Relaxed structures: amorphous Zn39Al23Sn21In17 oxide

A learned potential made each cell by melting and quenching, and DFT then relaxed it at 0 K.

A cell of the glass, with its volume free (Al9In7O58Sn9Zn16), relaxed in r2SCAN+rVV10:
99
Lattice="10.6688 0 0 0 10.6688 0 0 0 10.6688" pbc="T T T"
O 5.443 8.812 0.147
O 3.496 2.324 0.175
Al 6.168 10.371 0.265
In 9.463 1.159 0.361
In 9.765 6.013 0.37
Sn 1.798 3.393 0.57
Sn 7.007 4.097 0.631
O 5.606 5.708 0.631
O 7.9 10.252 0.582
Zn 3.562 8.705 0.737
O 10.637 4.17 0.841
O 8.53 7.71 0.781
O 0.835 7.102 0.926
Zn 6.499 7.432 0.887
O 2.544 10.366 1.309
O 8.256 2.364 1.518
O 5.633 0.497 1.699
O 10.236 10.291 1.655
Zn 3.853 1.204 1.778
O 5.906 3.052 1.875
O 8.213 5.153 1.963
O 2.709 4.623 2.195
Zn 4.371 5.774 2.17
O 1.048 2.373 2.347
O 3.415 7.463 2.271
Sn 8.596 9.25 2.359
Zn 1.142 0.349 2.526
Al 6.814 1.534 2.537
Zn 1.664 6.521 2.499
In 9.66 3.657 2.702
O 6.92 8.082 2.836
O 7.872 0.184 3.35
O 0.327 5.357 3.431
Zn 7.259 6.203 3.368
O 3.555 2.287 3.508
Zn 5.2 3.487 3.605
Sn 1.983 3.587 3.754
O 5.499 5.352 3.777
O 9.701 8.218 3.815
Zn 3.253 8.619 3.815
O 6.071 1.849 4.24
O 8.431 2.98 4.287
O 4.448 9.997 4.272
Al 10.078 6.512 4.416
O 1.463 7.95 4.426
Zn 5.926 8.83 4.394
O 0.885 0.097 4.507
O 8.571 5.678 4.716
O 0.403 2.998 4.885
Al 0.21 9.166 4.861
Zn 7.815 1.263 5.007
In 4.333 1.127 5.24
O 3.949 7.356 5.199
O 2.633 4.695 5.292
Al 8.041 4.183 5.473
Al 1.01 1.491 5.633
O 6.657 7.557 5.635
In 5.198 5.899 5.872
O 0.219 6.29 6.033
Sn 2.271 6.733 6.019
O 2.622 2.106 6.062
O 6.519 4.395 6.349
Zn 10.657 4.353 6.379
O 9.933 9.183 6.366
O 7.657 0.456 6.678
O 0.102 1.18 7.04
Al 2.723 3.799 6.97
O 8.892 3.92 7.021
O 5.06 1.141 7.166
O 3.441 5.598 7.328
O 1.874 8.223 7.256
Sn 6.872 7.911 7.571
O 5.338 9.19 7.638
Sn 9.355 0.001 7.709
Al 6.3 0.061 7.83
O 1.153 3.812 7.754
In 10.502 7.688 7.772
O 8.48 6.777 7.914
O 3.83 3.355 8.249
Sn 7.513 4.837 8.218
O 5.934 6.251 8.252
Zn 3.456 8.888 8.266
O 7.757 9.488 8.528
Zn 0.019 2.524 8.56
O 2.961 0.007 8.945
O 9.02 1.514 9.044
Sn 4.146 1.595 8.991
O 0.277 6.366 9.216
O 10.479 9.601 9.155
In 4.418 5.156 9.322
O 6.16 3.766 9.432
O 5.899 0.687 9.502
O 3.064 7.7 9.792
O 8.418 4.804 9.988
Al 1.742 6.63 10.144
Zn 8.926 8.966 10.094
Zn 1.502 10.586 10.187
O 0.766 1.794 10.3
O 2.554 5.042 10.266

A cell of the glass, with its volume free (Al9In7O56Sn8Zn16), relaxed in r2SCAN+rVV10:
96
Lattice="10.3954 0 0 0 10.3954 0 0 0 10.3954" pbc="T T T"
Sn 1.429 1.954 0.226
O 7.766 3.135 0.189
O 0.248 0.382 0.431
Al 4.428 0.647 0.44
O 5.385 4.379 0.443
Zn 8.164 7.005 0.353
O 9.581 8.257 0.36
O 6.221 7.695 0.636
Zn 2.801 8.298 0.686
O 10.148 4.966 0.799
Al 6.005 2.775 0.948
O 3.303 6.389 0.876
O 2.231 3.637 1.03
O 7.717 0.234 1.435
Zn 1.576 5.434 1.467
O 4.48 2.126 1.587
O 7.479 5.663 1.68
Zn 9.574 9.602 1.708
Sn 8.625 4.045 1.85
In 5.224 5.958 1.864
O 4.579 9.931 1.857
O 2.171 1.327 2.188
In 6.425 9.079 2.339
Al 3.15 2.952 2.443
O 9.49 2.421 2.516
O 2.105 8.805 2.452
O 6.907 2.753 2.568
Al 8.051 1.286 2.875
O 8.373 8.267 2.982
O 4.164 4.399 3.136
Sn 3.216 10.247 3.306
O 9.608 0.215 3.382
Zn 0.62 1.592 3.421
O 1.749 5.839 3.37
O 5.969 7.179 3.426
Zn 7.879 6.483 3.464
Zn 1.271 7.66 3.677
O 8.979 4.883 3.762
O 1.93 3.242 3.949
O 7.063 0.204 4.031
Zn 5.506 3.137 4.043
O 4.201 1.519 4.218
Zn 0.364 4.746 4.437
Al 3.017 4.996 4.574
O 4.451 9.257 4.561
Sn 8.743 9.338 4.661
O 1.786 0.433 4.75
O 0.011 8.138 4.987
O 6.883 3.066 5.371
O 3.971 6.184 5.483
In 5.39 7.603 5.471
In 5.459 0.308 5.622
Sn 2.689 2.068 5.62
Zn 8.166 4.512 5.631
O 3.858 3.68 5.66
O 1.602 5.259 5.856
O 7.42 8.643 6.027
Zn 0.799 9.772 6.121
O 9.304 0.116 6.224
O 6.661 5.913 6.226
O 9.422 5.856 6.273
O 1.027 2.544 6.621
O 2.064 8.328 6.642
Sn 0.722 6.862 6.837
O 3.836 1.036 6.996
Al 7.184 2.483 7.002
In 4.869 4.963 7.002
O 6.767 0.775 7.127
O 8.828 2.899 7.307
O 4.872 8.714 7.289
In 8.061 6.911 7.447
Al 8.011 9.899 7.418
Zn 1.678 4.117 7.561
Al 10.156 1.759 7.728
O 9.805 8.185 7.759
O 0.981 0.32 7.99
O 6.044 3.413 7.983
In 3.005 9.662 8.053
O 3.413 4.01 8.39
Zn 4.438 2.263 8.541
O 0.795 5.597 8.5
O 7.414 8.618 8.629
O 8.934 0.458 8.705
O 5.288 6.169 8.777
Sn 5.559 8.123 9.123
O 0.235 2.932 9.245
O 8.407 5.624 9.178
Sn 0.044 9.373 9.311
Zn 6.766 4.587 9.405
Al 9.98 4.703 9.425
O 1.835 8.525 9.468
O 3.083 1.264 9.766
O 4.269 9.44 9.839
Zn 3.734 5.089 9.896
O 5.824 1.454 10.034
Zn 7.828 1.148 10.098

A cell of the glass, with its volume free (Al10In6O58Sn9Zn16), relaxed in r2SCAN+rVV10:
99
Lattice="10.5045 0 0 0 10.5045 0 0 0 10.5045" pbc="T T T"
O 0.278 2.821 0.09
In 7.993 5.287 0.275
Zn 6.539 7.822 0.472
O 5.205 3.369 0.566
In 1.987 8.366 0.551
Al 5.063 5.258 0.655
Zn 4.341 10.314 0.71
Al 6.802 2.342 0.759
O 8.525 1.438 0.947
O 1.398 6.277 0.857
O 0.062 8.805 1.098
O 5.93 0.798 1.231
O 3.179 1.353 1.355
O 8.336 7.183 1.388
Zn 10.174 6.82 1.563
Zn 7.489 10.209 1.57
O 4.02 6.291 1.708
O 6.415 5.349 1.753
O 0.722 0.932 2.031
Sn 9.99 2.68 2.001
O 8.899 4.382 1.98
O 3.256 9.126 2.076
Zn 4.65 2.294 2.27
O 6.117 8.276 2.392
O 6.891 2.824 2.547
In 2.36 5.26 2.475
O 1.001 3.777 2.709
Zn 10.236 9.916 2.763
Zn 2.439 0.346 2.909
Al 7.218 4.525 3.022
Sn 4.343 7.785 3.125
O 8.357 9.897 3.236
O 3.465 3.543 3.414
O 10.429 6.936 3.53
In 7.972 7.758 3.484
O 9.398 2.178 3.891
O 2.669 6.878 3.893
O 5.234 1.517 4.073
In 7.421 1.461 4.108
O 7.98 5.734 4.098
Zn 1.714 2.99 4.299
O 0.864 9.376 4.345
O 5.939 4.538 4.468
Al 1.184 7.672 4.491
Zn 9.786 5.465 4.631
O 2.96 0.15 4.728
O 4.935 8.597 4.901
Sn 4.571 3.338 5.084
O 0.612 4.324 5.367
Sn 4.772 0.109 5.556
O 6.859 0.126 5.647
O 8.465 8.068 5.614
Al 1.38 0.01 5.71
O 1.488 1.86 5.869
Zn 7.285 4.8 5.886
In 9.841 2.506 5.962
O 7.646 2.81 5.969
O 10.049 0.35 6.099
O 3.177 4.332 6.165
O 1.2 7.01 6.179
Al 1.706 5.271 6.41
O 4.506 1.946 6.534
O 9.091 5.421 6.597
Zn 5.479 7.82 6.569
Sn 8.463 9.843 6.604
O 6.481 6.157 7.111
O 1.993 9.502 7.08
Zn 2.631 2.607 7.278
Sn 8.314 7.013 7.504
O 4.706 9.855 7.474
Zn 6.543 2.464 7.56
Al 1.007 8.148 7.579
O 7.088 8.687 7.715
O 4.184 7.194 7.876
O 9.91 2.869 7.962
O 9.796 8.49 7.964
O 5.367 3.98 8.092
O 1.351 4.982 8.07
O 7.972 0.696 8.188
Zn 9.981 4.724 8.277
Al 5.153 5.755 8.418
Al 3.497 8.852 8.478
Sn 6.264 10.168 8.932
O 1.969 7.735 9.015
O 5.671 1.584 9.177
O 2.879 2.385 9.153
O 9.043 6.141 9.212
Al 4.514 3.09 9.412
O 0.072 0.38 9.522
Sn 9.206 1.868 9.496
Zn 2.139 5.731 9.588
O 3.896 5.01 9.763
O 6.118 6.178 9.918
O 4.965 8.927 9.904
O 2.708 10.04 9.893
O 7.732 3.28 9.95
Zn 9.571 9.218 9.954
O 7.64 9.4 10.3
Sn 1.695 1.283 10.435

A cell of the glass, with its volume free (Al10In8O59Sn8Zn16), relaxed in r2SCAN+rVV10:
101
Lattice="10.7805 0 0 0 10.7805 0 0 0 10.7805" pbc="T T T"
Sn 2.466 4.039 0.01
O 1.585 9.485 0.093
Sn 2.548 0.402 0.334
Zn 8.315 7.464 0.496
Zn 0.586 7.855 0.593
O 9.735 5.992 0.712
O 0.67 3.358 0.774
O 7.095 9.432 0.868
O 6.674 6.573 0.987
In 5.442 1.813 1.211
O 10.216 0.911 1.274
O 9.667 8.747 1.284
O 4.306 10.775 1.34
O 5.867 3.839 1.359
O 4.071 8.04 1.356
O 2.858 5.233 1.493
Sn 8.623 10.543 1.561
O 7.448 1.374 1.764
Zn 5.497 9.258 1.922
O 2.2 1.153 2.204
O 0.94 7.091 2.4
Sn 10.389 5.35 2.48
In 6.513 5.329 2.637
Zn 0.601 2.038 2.664
O 8.581 4.44 2.673
In 2.989 7.541 3.031
Al 3.624 0.232 3.147
O 4.759 1.653 3.163
Zn 2.713 4.465 3.188
In 10.251 8.457 3.315
O 2.411 9.526 3.252
In 7.93 2.625 3.376
O 0.726 4.102 3.54
O 8.649 9.919 3.471
O 4.399 6.094 3.67
O 5.054 9.676 3.762
O 9.968 1.892 4.02
O 9.761 6.577 4.047
O 6.24 3.817 4.197
O 7.05 6.456 4.381
Al 4.867 2.753 4.452
O 3.386 3.627 4.666
O 0.048 9.725 4.825
O 3.074 0.597 4.906
O 7.505 1.261 4.893
Sn 9.251 0.25 5.132
Zn 10.437 3.394 5.225
Al 8.557 6.008 5.173
Sn 1.959 9.73 5.232
O 2.493 7.799 5.309
Sn 5.346 6.04 5.42
In 6.195 9.587 5.446
O 8.811 4.363 5.775
O 5.074 1.996 6.017
Zn 6.895 2.31 6.348
O 8.06 9.769 6.28
Zn 2.8 3.639 6.45
Al 3.78 0.845 6.526
O 5.651 7.725 6.473
O 0.861 3.396 6.727
O 3.611 5.572 6.668
O 10.075 0.998 6.825
Al 2.47 6.943 6.845
O 6.244 4.923 6.874
O 8.473 6.613 6.871
O 4.889 10.3 7.022
O 0.85 6.283 7.076
O 2.112 10.527 7.095
Al 8.095 4.635 7.525
O 3.124 2.108 7.636
O 10.521 9.019 7.633
Zn 1.029 1.499 7.675
O 7.844 2.864 7.822
Al 0.642 4.71 7.874
Zn 9.168 10.357 7.867
Zn 6.889 7.246 7.981
Zn 4.796 4.97 8.107
O 3.04 8.074 8.079
Sn 9.962 7.189 8.201
Al 4.325 9.267 8.344
O 9.78 5.002 8.423
In 1.426 9.299 8.83
O 1.889 4.42 8.999
Zn 4.351 1.698 9.07
O 7.365 5.201 9.176
O 5.555 8.308 9.236
O 8.101 0.226 9.314
Al 7.771 1.947 9.304
O 8.333 7.894 9.284
O 3.692 10.583 9.401
O 0.615 7.34 9.566
O 0.962 1.196 9.684
Zn 7.07 9.465 9.718
O 6.085 2.168 9.852
O 4.383 5.054 9.905
O 9.065 2.739 10.204
Zn 9.065 4.691 10.28
Zn 6.252 4.241 10.365
Al 10.575 2.021 10.742
O 3.483 2.3 10.772
In 4.876 6.882 10.761

A cell of the glass, with its volume free (Al9In7O58Sn9Zn16), relaxed in r2SCAN+rVV10:
99
Lattice="10.6542 0 0 0 10.6542 0 0 0 10.6542" pbc="T T T"
Zn 5.505 0.486 0.09
O 3.349 2.684 0.065
O 7.062 9.908 0.164
O 6.487 2.272 0.491
Zn 10.564 0.371 0.828
O 5.401 5.044 0.848
Zn 9.021 5.208 0.767
Zn 0.675 7.35 0.949
Sn 7.064 8.02 0.934
Sn 4.098 6.58 1.019
O 2.602 7.872 1.112
O 4.137 10.483 1.222
Al 2.489 9.622 1.276
Sn 1.883 3.022 1.4
Zn 5.107 3.303 1.59
Zn 7.978 2.434 1.682
O 1.358 4.805 1.822
O 9.967 6.469 1.826
O 0.639 9.368 1.786
O 9.212 1.039 2.143
O 5.407 8.117 2.09
O 8.32 8.645 2.345
O 8.845 4.054 2.39
O 1.208 1.625 2.647
O 3.515 3.183 2.767
Al 8.527 10.259 2.915
O 3.829 6.111 2.955
Sn 4.88 9.864 3.039
O 6.527 3.072 3.185
O 7.098 6.208 3.208
O 2.691 9.864 3.17
O 6.882 0.081 3.273
In 0.047 5.317 3.38
Al 7.524 4.544 3.481
Sn 0.793 8.939 3.735
Zn 10.267 1.94 3.808
Zn 5.398 6.854 3.927
O 4.665 0.947 4.002
Zn 8.389 7.465 3.951
In 2.666 1.311 4.153
Sn 3.381 4.648 4.223
O 9.764 10.029 4.201
O 10.295 7.289 4.301
Sn 6.514 1.611 4.636
O 5.073 8.672 4.633
O 10.31 3.719 4.762
O 1.682 5.575 4.842
O 7.848 4.452 5.191
O 8.602 1.691 5.278
O 4.818 5.499 5.345
O 0.801 1.133 5.406
O 2.719 3.078 5.387
O 1.647 8.555 5.441
O 7.648 8.125 5.709
Al 6.188 9.088 5.935
O 5.559 2.697 6.041
Al 8.971 3.321 6.038
O 6.489 0.15 6.079
In 9.74 0.063 6.232
Zn 0.41 7.262 6.179
O 3.127 0.212 6.272
In 1.152 4.148 6.311
Zn 3.23 8.829 6.457
In 6.232 4.696 6.611
Al 1.782 1.167 6.898
In 4.806 1.04 7.093
O 9.686 6.304 7.17
O 4.99 8.858 7.213
O 9.951 8.858 7.199
O 10.315 3.113 7.319
Al 8.427 7.65 7.27
O 7.812 3.492 7.484
O 7.086 6.33 7.822
O 2.04 5.11 7.908
O 0.609 0.376 7.953
O 2.741 2.17 8.044
O 2.173 8.093 8.001
Zn 8.859 5.087 8.366
O 7.664 8.881 8.366
Zn 5.903 7.985 8.565
O 5.545 4.134 8.712
O 5.575 1.211 8.945
Al 1.971 6.572 8.913
Sn 0.625 9.168 8.884
O 8.429 1.173 8.997
In 3.476 3.976 9.037
Zn 10.054 2.381 9.117
Sn 7.023 2.647 9.175
Al 8.2 10.127 9.476
Zn 2.304 1.246 9.709
O 0.519 7.248 9.684
Zn 6.336 5.619 9.841
O 8.677 3.889 9.921
O 3.104 5.817 10.052
O 9.804 9.797 10.105
O 5.424 7.459 10.295
O 1.93 10.143 10.279
O 0.625 2.08 10.613
O 7.909 6.555 10.574

A cell of the glass, with its volume free (Al9In7O58Sn9Zn16), relaxed in r2SCAN+rVV10:
99
Lattice="10.6835 0 0 0 10.6835 0 0 0 10.6835" pbc="T T T"
O 7.895 7.822 0.113
Sn 0.641 0.958 0.247
O 9.446 4.812 0.236
O 3.588 4.26 0.346
O 6.484 5.275 0.28
Al 3.662 2.412 0.437
O 4.765 9.206 0.533
O 7.309 0.06 0.635
Zn 2.799 6.86 0.647
Zn 2.855 9.657 0.619
O 10.118 9.913 0.717
O 4.95 1.167 1.037
O 10.156 2.366 1.042
O 1.437 5.472 1.711
O 1.901 8.315 1.686
O 1.561 0.192 1.899
O 2.726 2.685 1.942
O 7.615 3.36 1.875
Al 6.609 4.809 1.994
Sn 5.87 10.036 2.011
Zn 8.116 7.478 2.137
Al 9.326 3.302 2.28
Zn 6.114 2.263 2.366
Sn 3.212 4.611 2.366
O 3.988 6.516 2.436
O 10.007 7.6 2.44
Sn 0.198 9.419 2.54
O 5.205 3.969 2.772
Al 0.227 6.125 2.851
O 9.732 4.882 2.983
O 7.107 6.084 3.039
O 6.976 8.739 3.09
Zn 2.235 1.507 3.265
O 6.304 0.746 3.398
In 3.036 8.175 3.417
O 4.396 9.743 3.391
O 9.588 10.523 3.662
O 9.36 2.646 3.97
O 2.805 4.346 4.293
O 1.308 9.144 4.255
In 5.803 7.006 4.415
O 3.882 1.63 4.529
O 0.841 6.529 4.475
Al 5.031 0.256 4.636
Al 10.078 1.22 4.693
Zn 9.029 4.443 4.721
Zn 7.982 9.62 4.658
O 1.171 1.367 4.83
In 4.531 3.524 5.118
O 3.749 7.393 5.187
Al 0.423 8.044 5.315
Zn 2.433 5.82 5.449
O 9.435 8.424 5.489
O 5.52 5.287 5.577
O 6.522 0.117 5.76
O 6.739 8.149 5.927
Al 2.577 1.105 5.957
O 3.842 10.357 5.968
O 8.303 5.41 6.109
O 9.329 1.073 6.287
Zn 3.025 8.687 6.538
O 6.153 2.896 6.571
Zn 7.53 1.496 6.82
O 3.101 2.647 6.816
O 1.221 8.102 6.902
In 8.474 7.409 6.969
Sn 6.67 4.823 7.186
In 5.652 9.561 7.163
O 1.633 0.359 7.263
O 2.262 5.448 7.268
Zn 10.461 0.269 7.599
Zn 1.789 3.713 7.834
Zn 4.661 2.621 7.957
O 4.268 8.258 8.066
O 4.957 4.756 8.283
Zn 3.548 6.361 8.268
O 6.954 6.698 8.375
O 9.665 9.218 8.406
O 4.733 0.53 8.454
O 9.727 6.658 8.578
Zn 2.837 0.117 8.702
O 7.944 4.269 8.684
Sn 0.61 7.984 8.818
O 7.608 1.553 8.856
O 6.824 9.615 8.989
O 0.583 3.462 9.234
O 9.994 0.901 9.439
In 9.228 2.913 9.634
O 1.694 9.514 9.696
Sn 8.243 5.944 9.84
O 1.573 6.595 9.816
In 5.716 7.945 9.785
Sn 6.052 0.939 9.917
O 5.092 2.793 9.892
Al 4.997 4.764 10.073
O 4.314 6.494 10.112
Sn 8.622 9.789 10.052
O 2.497 1.378 10.233
Zn 0.696 4.968 10.486
